Relaxed structures: CdSe/Cd0.3125Mg0.6875Se0.5Te0.5 on Cd0.3125Mg0.6875Se0.5Te0.5(001)

Each layer is strained to the substrate's lattice, and an alloy is one quasirandom cell.

Bulk CdSe, strained in its (001) plane (CdSe), relaxed in r2SCAN+rVV10:
{"group": "I-4m2", "cell": {"a": 4.407, "c": 5.934}, "sites": [["Cd", "2d", 0, 0.5, 0.75], ["Se", "2b", 0, 0, 0.5]]}

Bulk Cd0.3125Mg0.6875Se0.5Te0.5, strained in its (001) plane (5 Cd, 11 Mg, 8 Se and 8 Te atoms), relaxed in r2SCAN+rVV10:
32
Lattice="8.8148 0 0 0 8.8148 0 0 0 12.4298" pbc="T T T"
Mg 4.402 0.139 0.588
Cd 0.028 0.002 0.73
Mg 4.519 4.275 0.754
Mg 8.679 4.403 0.909
Te 6.542 0.03 2.341
Se 6.551 4.353 2.34
Te 2.24 4.399 2.362
Te 2.294 8.802 2.387
Cd 6.501 6.507 3.898
Cd 6.592 2.28 4.015
Mg 2.361 6.586 4.039
Cd 2.22 2.201 4.108
Se 8.777 2.209 5.543
Te 8.809 6.624 5.506
Se 4.445 2.237 5.6
Se 4.419 6.571 5.576
Mg 4.533 8.814 6.9
Mg 8.694 0.134 7.033
Mg 4.426 4.405 7.012
Cd 8.804 4.336 7.136
Te 2.244 0.025 8.492
Se 6.567 0.046 8.495
Se 2.298 4.364 8.503
Se 6.519 4.388 8.534
Mg 6.567 6.633 9.848
Mg 6.483 2.213 9.954
Mg 2.208 6.476 9.963
Mg 2.338 2.318 10.065
Te 8.785 2.289 11.536
Te 8.76 6.524 11.546
Se 4.447 2.254 11.561
Te 4.43 6.571 11.602

A superlattice of the two layers (33 Cd, 15 Mg, 36 Se and 12 Te atoms), relaxed in r2SCAN:
96
Lattice="8.8148 0 0 0 8.8148 0 0 0 36.4528" pbc="T T T"
Cd 4.417 0 0.696
Cd 8.796 0.053 0.748
Cd 4.405 4.406 0.736
Cd 8.813 4.356 0.786
Se 2.215 0.009 2.204
Se 6.591 0.007 2.232
Se 2.217 4.396 2.248
Se 6.595 4.399 2.248
Cd 2.216 2.192 3.726
Cd 6.596 2.2 3.731
Cd 2.204 6.621 3.703
Cd 6.609 6.614 3.714
Se 0 2.201 5.199
Se 4.404 2.201 5.229
Se 0.002 6.613 5.195
Se 4.403 6.613 5.202
Cd 0 4.408 6.682
Cd 4.406 4.415 6.695
Cd 0 8.813 6.685
Cd 4.407 8.807 6.698
Se 2.2 4.408 8.179
Se 6.614 4.408 8.18
Se 2.2 8.813 8.176
Se 6.614 8.813 8.177
Cd 2.202 2.201 9.66
Cd 6.613 2.2 9.663
Cd 2.203 6.612 9.661
Cd 6.612 6.614 9.663
Se 4.405 2.192 11.149
Se 0.002 6.618 11.149
Se 4.406 6.62 11.15
Se 0.002 2.195 11.155
Cd -0.001 4.41 12.621
Cd 4.408 4.406 12.616
Cd 0.01 8.81 12.65
Cd 4.397 -0.001 12.653
Se 2.206 4.415 14.099
Se 6.609 4.412 14.1
Se 6.613 8.807 14.129
Se 2.201 8.806 14.168
Cd 2.181 2.234 15.604
Cd 6.636 2.21 15.583
Cd 2.211 6.579 15.64
Cd 6.603 6.6 15.61
Se 4.417 2.239 17.076
Se 8.806 2.271 17.118
Se 8.801 6.53 17.107
Se 4.42 6.578 17.136
Mg 4.394 0.025 18.375
Mg 4.496 4.38 18.52
Cd 0.019 8.802 18.515
Mg 8.714 4.407 18.578
Se 6.585 4.38 20.025
Te 6.535 0.016 20.096
Te 2.221 4.427 20.105
Te 2.287 8.78 20.151
Cd 6.521 6.492 21.643
Cd 6.593 2.308 21.715
Cd 2.219 2.214 21.823
Mg 2.347 6.582 21.808
Se 4.45 2.243 23.309
Se 8.772 2.203 23.259
Se 4.424 6.57 23.307
Te 8.809 6.625 23.268
Mg 4.523 0.007 24.614
Mg 4.424 4.399 24.727
Mg 8.687 0.141 24.771
Cd 8.805 4.319 24.866
Te 2.245 0.042 26.206
Se 6.555 0.044 26.206
Se 2.307 4.365 26.218
Se 6.512 4.373 26.243
Mg 6.581 6.621 27.534
Mg 6.479 2.205 27.661
Mg 2.228 6.485 27.657
Mg 2.34 2.329 27.783
Te 8.78 2.288 29.221
Te 8.771 6.518 29.219
Se 4.449 2.254 29.261
Te 4.449 6.575 29.289
Mg 4.396 0.138 30.709
Cd 0.024 8.809 30.833
Mg 4.539 4.28 30.866
Mg 8.678 4.401 31.008
Te 6.541 0.043 32.444
Te 2.245 4.406 32.439
Se 6.563 4.35 32.46
Te 2.287 8.81 32.485
Cd 6.485 6.527 33.997
Cd 6.607 2.269 34.149
Mg 2.371 6.587 34.111
Cd 2.2 2.219 34.195
Te 0.014 6.593 35.562
Se 4.42 2.221 35.678
Se 8.796 2.221 35.669
Se 4.399 6.592 35.655
